Relaxed surfaces of Zr3CoAs2 (Pnma)

Miller indices refer to the conventional cell with roughly a = 10.8 Å, b = 3.8 Å, c = 10.6 Å. A slab's termination, or an adsorbate's site, needn't be the most stable one. Unless it was free, the lattice is the bulk crystal's, which may come from another functional.

A (011) slab (48 As, 24 Co and 72 Zr atoms), relaxed in r2SCAN:
144
Lattice="10.7755 0 0 -0.0029 22.4297 0 0 0 26.1321" pbc="T T F"
As 10.634 6.047 7.446
As 10.633 17.262 7.446
As 5.147 4.757 7.78
As 5.145 15.971 7.78
Zr 7.857 5.729 7.901
Zr 7.856 16.944 7.901
Zr 2.318 5.125 8.168
Zr 2.317 16.34 8.168
As 8.757 2.923 8.609
As 7.285 8.357 8.627
As 8.756 14.138 8.609
As 7.283 19.571 8.627
Zr 4.152 2.378 8.925
Zr 1.261 8.005 8.913
Zr 4.15 13.593 8.925
Zr 1.26 19.22 8.913
Co 6.859 1.526 9.048
Co 9.422 7.377 9.022
Co 6.857 12.74 9.048
Co 9.421 18.591 9.022
Zr 4.843 7.158 9.145
Zr 4.842 18.373 9.145
Zr 0.421 1.649 9.2
Zr 0.42 12.864 9.2
Co 1.268 10.454 9.827
Co 1.267 21.669 9.827
Co 4.035 4.71 9.923
Co 4.034 15.925 9.923
Zr 10.26 4.823 9.968
Zr 5.971 10.334 10.018
Zr 10.258 16.038 9.968
Zr 5.97 21.549 10.018
Zr 9.451 9.786 10.097
Zr 9.45 21.001 10.097
Zr 6.671 4.093 10.191
As 3.392 9.253 10.216
Zr 6.67 15.308 10.191
As 3.391 20.468 10.216
As 1.989 3.515 10.399
As 1.988 14.73 10.399
As 5.556 1.582 11.075
Zr 7.787 7.001 11.095
As 10.588 7.308 11.085
As 5.554 12.796 11.075
Zr 7.785 18.216 11.095
As 10.587 18.523 11.085
Zr 8.437 1.53 11.161
Zr 8.436 12.745 11.161
Zr 2.98 0.629 11.402
Zr 2.322 6.172 11.437
Zr 2.978 11.844 11.402
Zr 2.32 17.387 11.437
As 5.191 6.046 11.521
As 5.19 17.261 11.521
As 0.149 0.452 11.557
As 0.148 11.667 11.557
As 8.712 4.191 12.169
As 7.415 9.725 12.207
As 8.711 15.406 12.169
As 7.414 20.94 12.207
Zr 1.318 9.221 12.346
Zr 1.317 20.436 12.346
Zr 4.085 3.566 12.37
Zr 4.084 14.781 12.37
Co 6.753 2.886 12.611
Zr 0.507 2.974 12.624
Co 9.366 8.532 12.611
Zr 4.805 8.566 12.589
Co 6.751 14.1 12.611
Zr 0.506 14.189 12.624
Co 9.364 19.747 12.611
Zr 4.804 19.781 12.589
Co 1.4 0.448 13.521
Zr 5.96 0.415 13.543
Zr 10.258 6.007 13.508
Co 4.013 6.095 13.522
Zr 5.959 11.63 13.543
Co 1.398 11.663 13.521
Zr 10.257 17.222 13.508
Co 4.011 17.31 13.522
Zr 6.68 5.415 13.762
Zr 9.446 10.975 13.786
Zr 6.679 16.63 13.762
Zr 9.444 22.189 13.786
As 3.349 10.471 13.925
As 3.348 21.685 13.925
As 2.053 4.79 13.963
As 2.052 16.005 13.963
As 5.574 2.934 14.612
As 10.616 8.529 14.575
As 5.573 14.149 14.612
As 10.615 19.743 14.575
Zr 8.444 2.809 14.695
Zr 7.786 8.352 14.73
Zr 8.442 14.024 14.695
Zr 7.784 19.566 14.73
As 0.177 1.673 15.047
Zr 2.979 1.98 15.037
Zr 2.328 7.451 14.971
As 0.176 12.888 15.047
Zr 2.977 13.195 15.037
Zr 2.327 18.666 14.971
As 5.21 7.399 15.057
As 5.208 18.614 15.057
As 8.776 5.466 15.733
As 8.775 16.681 15.733
Zr 4.094 4.887 15.941
As 7.372 10.943 15.916
Zr 4.093 16.102 15.941
As 7.37 22.158 15.916
Zr 1.313 10.409 16.035
Zr 1.311 21.624 16.035
Zr 4.793 9.861 16.114
Zr 4.792 21.076 16.114
Zr 0.506 4.158 16.164
Co 6.73 4.27 16.209
Zr 0.504 15.373 16.164
Co 6.729 15.485 16.209
Co 9.496 9.741 16.305
Co 9.495 20.956 16.305
Zr 10.344 7.332 16.932
Zr 10.343 18.546 16.932
Zr 5.922 1.823 16.987
Zr 5.921 13.038 16.987
Co 1.343 1.604 17.11
Co 3.907 7.455 17.084
Co 1.342 12.819 17.11
Co 3.905 18.67 17.084
Zr 9.504 0.976 17.219
Zr 6.614 6.602 17.207
Zr 9.503 12.19 17.219
Zr 6.612 17.817 17.207
As 3.481 0.624 17.505
As 2.008 6.058 17.523
As 3.479 11.839 17.505
As 2.007 17.273 17.523
Zr 8.447 3.856 17.964
Zr 8.446 15.071 17.964
Zr 2.908 3.252 18.231
Zr 2.907 14.467 18.231
As 5.619 4.224 18.352
As 5.617 15.439 18.352
As 0.131 2.934 18.686
As 0.13 14.149 18.686

A (102) slab (48 As, 24 Co and 72 Zr atoms), relaxed in r2SCAN with the first 48 atoms held:
144
Lattice="7.5864 0 0 0.0082 23.9965 0 0 0 28.5785" pbc="T T F"
Zr 2.846 12.694 12.246
Zr 6.639 12.694 12.246
Zr 0.951 15.551 12.239
Zr 4.744 15.551 12.239
As 2.851 20.217 12.885
As 6.644 20.217 12.885
Zr 2.842 3.174 13.149
Zr 6.635 3.174 13.149
As 2.844 0.293 13.158
As 6.637 0.293 13.158
Zr 2.844 9.212 13.227
Zr 6.637 9.212 13.227
Zr 0.953 22.16 13.486
Zr 4.746 22.16 13.486
Zr 0.945 6.202 13.681
Zr 4.738 6.202 13.681
As 0.947 11.129 13.727
As 4.74 11.129 13.727
Zr 2.85 17.596 13.977
Zr 6.644 17.596 13.977
Co 0.955 19.441 14.011
Co 4.748 19.441 14.011
Co 0.953 13.468 14.066
Co 4.746 13.468 14.066
As 2.849 14.834 14.143
As 6.642 14.834 14.143
As 0.944 3.733 15.082
As 4.737 3.733 15.082
Zr 0.943 0.971 15.247
Zr 4.736 0.971 15.247
Co 2.84 5.098 15.159
Co 6.634 5.098 15.159
Co 2.846 23.123 15.214
Co 6.64 23.123 15.214
As 2.846 7.438 15.497
As 6.639 7.438 15.497
Zr 2.848 12.364 15.544
Zr 6.642 12.364 15.544
Zr 2.848 20.403 15.738
Zr 6.642 20.403 15.738
Zr 0.949 9.355 15.998
Zr 4.743 9.355 15.998
Zr 0.951 15.392 16.076
Zr 4.745 15.392 16.076
As 0.949 18.274 16.067
As 4.742 18.274 16.067
As 0.95 22.346 16.339
As 4.743 22.346 16.339
Zr 0.941 1.377 7.627
Zr 4.735 1.377 7.627
Zr 2.847 22.439 7.576
Zr 6.64 22.439 7.576
As 2.852 5.855 8.114
As 6.646 5.855 8.114
As 2.85 10.053 8.476
As 6.644 10.053 8.476
Zr 2.849 12.763 8.615
Zr 6.642 12.763 8.615
Zr 0.951 7.831 8.745
Zr 4.744 7.831 8.745
Zr 2.849 18.878 8.687
Zr 6.642 18.878 8.687
Zr 0.948 16.146 9.012
Zr 4.741 16.146 9.012
As 0.952 20.806 9.03
As 4.745 20.806 9.03
Co 0.95 23.175 8.982
Co 4.743 23.175 8.982
Co 0.955 5.027 9.219
Co 4.749 5.027 9.219
As 2.84 0.526 9.411
As 6.633 0.526 9.411
Zr 2.851 3.27 9.384
Zr 6.644 3.27 9.384
Co 2.85 14.836 10.177
Co 6.644 14.836 10.177
Co 2.843 8.751 10.438
Co 6.637 8.751 10.438
As 0.952 13.46 10.361
As 4.745 13.46 10.361
Zr 0.951 10.678 10.523
Zr 4.744 10.678 10.523
Zr 2.848 22.098 10.816
Zr 6.642 22.098 10.816
Zr 2.844 6.09 10.936
Zr 6.637 6.09 10.936
As 2.845 17.121 10.868
As 6.638 17.121 10.868
Zr 0.945 1.042 11.327
Zr 4.738 1.042 11.327
Zr 0.951 19.076 11.257
Zr 4.744 19.076 11.257
As 0.947 4.001 11.375
As 4.74 4.001 11.375
As 0.946 8.022 11.577
As 4.739 8.022 11.577
Zr 2.842 3.07 16.97
Zr 6.635 3.07 16.97
Zr 0.949 5.874 16.979
Zr 4.742 5.874 16.979
As 2.849 10.565 17.646
As 6.642 10.565 17.646
As 2.847 14.653 17.872
As 6.641 14.653 17.872
Zr 2.847 17.559 17.912
Zr 6.64 17.559 17.912
Zr 2.851 23.558 17.92
Zr 6.645 23.558 17.92
As 0.948 1.5 18.331
As 4.741 1.5 18.331
Zr 0.95 12.513 18.256
Zr 4.743 12.513 18.256
Zr 0.952 20.523 18.534
Zr 4.745 20.523 18.534
Zr 2.842 7.911 18.718
Zr 6.635 7.911 18.718
Co 0.953 9.813 18.765
Co 4.747 9.813 18.765
As 2.843 5.134 18.876
As 6.636 5.134 18.876
Co 0.944 3.768 19.046
Co 4.738 3.768 19.046
Zr 0.95 15.323 19.761
Zr 4.743 15.323 19.761
Co 2.848 13.565 19.955
Co 6.641 13.565 19.955
As 0.952 18.028 19.953
As 4.746 18.028 19.953
Co 2.849 19.385 20.141
Co 6.642 19.385 20.141
As 2.851 21.804 20.136
As 6.644 21.804 20.136
Zr 2.847 2.427 20.197
Zr 6.64 2.427 20.197
Zr 2.844 10.786 20.466
Zr 6.637 10.786 20.466
Zr 0.955 23.717 20.47
Zr 4.748 23.717 20.47
Zr 0.945 5.846 20.616
Zr 4.739 5.846 20.616
As 0.942 8.558 20.757
As 4.736 8.558 20.757
As 0.95 12.773 21.085
As 4.743 12.773 21.085
